Relaxed surfaces of BaAs3 (C2/m)

Miller indices refer to the conventional cell with roughly a = 10.2 Å, b = 7.8 Å, c = 6.1 Å, beta = 113.3°. A slab's termination, or an adsorbate's site, needn't be the most stable one. Unless it was free, the lattice is the bulk crystal's, which may come from another functional.

A (001) slab (18 As and 6 Ba atoms), relaxed in r2SCAN+rVV10:
24
Lattice="6.4011 0 0 -1.669 6.1797 0 0 0 30.6406" pbc="T T F"
Ba 0.891 4.219 8.094
As 3.862 1.944 8.624
As 1.56 1.14 8.728
As 4.038 4.377 8.728
As 0.606 2.138 10.78
As 2.827 5.037 10.78
As 4.698 1.304 10.867
Ba -0.451 5.247 11.667
Ba 2.821 2.742 13.441
As 5.75 0.499 14.196
As -0.439 2.937 14.307
As 1.782 5.838 14.307
As 2.501 0.685 16.334
As 4.723 3.587 16.334
As -1.466 6.024 16.444
Ba 1.463 3.782 17.2
Ba 4.734 1.276 18.974
As -0.414 5.219 19.774
As 1.457 1.486 19.861
As 3.677 4.386 19.861
As 0.245 2.147 21.913
As 2.724 5.383 21.913
As 0.421 4.579 22.017
Ba 3.392 2.304 22.547

A (201) slab (24 As and 8 Ba atoms), relaxed in r2SCAN+rVV10:
32
Lattice="7.7835 0 0 -3.8917 9.3154 0 0 0 27.3317" pbc="T T F"
As -1.958 5.79 8.013
As 1.958 5.79 8.013
As 0 4.351 8.315
Ba 0 8.207 8.661
Ba 3.892 3.651 9.657
As 3.892 9.263 9.982
As -1.898 6.072 10.437
As 1.898 6.072 10.437
As 2.073 0.96 10.82
As 5.711 0.96 10.82
As 3.892 7.228 11.343
Ba 0 3.409 11.671
Ba 0 7.671 12.657
As 3.892 4.04 13.12
As 1.85 0.839 13.268
As 5.933 0.839 13.268
As -1.85 5.022 14.064
As 1.85 5.022 14.064
As 3.892 1.821 14.211
Ba 3.892 7.506 14.675
Ba 0 2.452 15.661
As 0 7.948 15.988
As 2.073 4.902 16.512
As 5.711 4.902 16.512
As -1.994 9.105 16.895
As 1.994 9.105 16.895
As 0 5.914 17.349
Ba 3.892 2.21 17.675
Ba 3.892 6.969 18.67
As 0 1.51 19.016
As 1.958 0.071 19.318
As 5.826 0.071 19.318

A (100) slab (18 As and 6 Ba atoms), relaxed in r2SCAN+rVV10:
24
Lattice="6.0461 0 0 0 7.7835 0 0 0 29.7068" pbc="T T F"
As 4.33 0 8.471
As 5.544 2.03 9.133
As 5.544 5.753 9.133
Ba 2.611 3.892 9.304
Ba 1.388 0 10.916
As 4.37 1.911 11.247
As 4.37 5.872 11.247
As 1.216 3.892 12.576
As 4.822 3.892 12.662
As 1.682 1.823 13.838
As 1.682 5.96 13.838
Ba 4.658 0 14
Ba 3.405 3.892 15.707
As 0.335 2.068 15.869
As 0.335 5.715 15.869
As 3.241 0 17.045
As 0.801 0 17.131
As 3.693 1.98 18.46
As 3.693 5.803 18.46
Ba 0.63 3.892 18.791
Ba 5.452 0 20.403
As 2.519 1.862 20.574
As 2.519 5.922 20.574
As 3.734 3.892 21.236

A (22-1) slab (24 As and 8 Ba atoms), relaxed in r2SCAN+rVV10:
32
Lattice="6.4011 0 0 -2.1417 11.5681 0 0 0 27.7198" pbc="T T F"
Ba 5.36 4.146 8.156
As 2.235 3.727 8.372
As 2.745 1.31 8.474
As 5.199 0.808 8.714
As -0.592 6.75 10.425
As 2.671 4.408 10.719
Ba 3.571 9.52 10.718
As 3.808 0.98 10.786
As 0.451 10.386 10.933
Ba 0.724 1.874 11.148
As 5.034 4.579 11.261
As 1.697 6.635 11.335
As 0.667 9.69 13.261
As 5.96 0.278 13.732
As 1.902 6.012 13.717
Ba -1.209 6.844 13.774
Ba 3.8 2.982 13.945
As 0.689 3.813 14.003
As 3.032 9.548 13.988
As 1.924 0.135 14.459
As 0.893 3.191 16.385
As 3.957 5.247 16.459
Ba 1.867 7.952 16.571
As -0.002 11.008 16.787
As -1.217 8.846 16.934
Ba 5.421 0.306 17.002
As -0.08 5.418 17.001
As 3.183 3.076 17.295
As 3.792 9.018 19.006
As -0.155 8.515 19.246
As 0.356 6.099 19.348
Ba 3.631 5.679 19.564
